Relaxed structures: Cu6Sn5 with Au on 1 of 12 Cu sites

The cell and atoms relaxed within their starting symmetry. The learned potential PET-MAD chose the sites of any additives.

The crystal (AuCu11Sn10), relaxed in r2SCAN:
22
Lattice="6.6341 0.0026 -0.0099 2.6073 6.1247 -0.0154 1.2474 0.8184 9.7741" pbc="T T T"
Cu 6.654 0.078 0.06
Sn 4.904 4.705 0.289
Cu 1.936 1.294 1.076
Sn 8.088 3.932 1.486
Cu 3.847 2.75 2.003
Sn 6.148 1.436 2.446
Cu 3.563 5.348 2.462
Cu 5.809 4.085 2.898
Sn 3.055 0.636 3.471
Cu 7.922 5.296 3.809
Sn 3.542 3.799 4.6
Cu 7.256 0.431 4.856
Sn 6.945 3.174 5.147
Cu 2.568 1.674 5.908
Sn 7.436 6.321 6.213
Cu 4.66 2.853 6.843
Sn 4.381 5.541 7.23
Cu 6.936 1.638 7.278
Cu 6.599 4.156 7.732
Sn 2.446 2.856 8.364
Au 8.598 5.6 8.723
Sn 5.489 2.267 9.461
